Relaxed surfaces of HfZn3 (I4/mmm)

Miller indices refer to the conventional cell with roughly a = 5.7 Å, c = 8.0 Å. A slab's termination, or an adsorbate's site, needn't be the most stable one. Unless it was free, the lattice is the bulk crystal's, which may come from another functional.

A (101) slab (6 Hf and 18 Zn atoms), relaxed in r2SCAN:
24
Lattice="5.6539 0 0 -2.8262 4.8969 0 0 0 26.6057" pbc="T T F"
Zn 1.416 0.951 7.462
Zn 0.124 3.194 7.464
Zn 2.712 3.195 7.462
Hf 4.242 0.815 7.774
Hf -1.413 4.081 9.561
Zn 0.03 1.649 9.97
Zn 2.798 1.649 9.968
Zn 1.414 4.047 9.97
Zn -1.414 2.523 12.07
Zn -2.763 4.86 12.071
Zn -0.064 4.86 12.07
Hf 1.414 2.449 12.36
Hf 4.239 0.817 14.246
Zn 1.412 0.743 14.536
Zn -0.065 3.302 14.535
Zn 2.89 3.303 14.536
Zn -0.031 1.617 16.636
Zn 2.854 1.617 16.637
Zn 1.412 4.116 16.636
Hf -1.415 4.082 17.045
Hf 1.41 2.451 18.832
Zn 2.94 0.07 19.144
Zn 5.529 0.072 19.141
Zn 4.237 2.315 19.144

A (110) slab (6 Hf and 18 Zn atoms), relaxed in r2SCAN with the first 8 atoms held:
24
Lattice="5.6539 0 0 0.0016 5.6539 0 0 0 25.0518" pbc="T T F"
Zn 2.828 2.827 11.498
Zn 0 0 11.61
Zn 2.827 0 11.554
Zn 0.001 2.827 11.554
Zn 1.375 1.374 13.553
Hf 4.182 1.473 13.553
Hf 1.474 4.181 13.553
Zn 4.281 4.28 13.553
Zn 0 0 7.65
Zn 2.827 0 7.666
Zn 0.001 2.827 7.666
Zn 2.828 2.827 7.681
Hf 4.258 1.396 9.524
Hf 1.398 4.258 9.524
Zn 1.421 1.42 9.664
Zn 4.235 4.234 9.664
Zn 0 0 15.525
Zn 2.827 0 15.567
Zn 0.001 2.827 15.567
Zn 2.828 2.827 15.611
Zn 1.445 1.444 17.395
Zn 4.211 4.21 17.395
Hf 4.291 1.363 17.552
Hf 1.364 4.291 17.552

A (001) slab (6 Hf and 18 Zn atoms), relaxed in r2SCAN with the first 8 atoms held:
24
Lattice="5.6547 0 0 0 5.6547 0 0 0 25.0771" pbc="T T F"
Zn 1.374 1.374 11.497
Zn 4.28 1.374 11.497
Zn 1.374 4.28 11.497
Zn 4.28 4.28 11.497
Hf 2.827 2.827 13.412
Zn 2.827 0 13.496
Zn 0 2.827 13.496
Hf 0 0 13.58
Zn 1.428 1.428 7.616
Zn 4.226 1.428 7.616
Zn 1.428 4.226 7.616
Zn 4.226 4.226 7.616
Hf 0 0 9.424
Hf 2.827 2.827 9.527
Zn 2.827 0 9.609
Zn 0 2.827 9.609
Zn 1.443 1.443 15.509
Zn 4.212 1.443 15.509
Zn 1.443 4.212 15.509
Zn 4.212 4.212 15.509
Zn 2.827 0 17.331
Zn 0 2.827 17.331
Hf 0 0 17.441
Hf 2.827 2.827 17.536
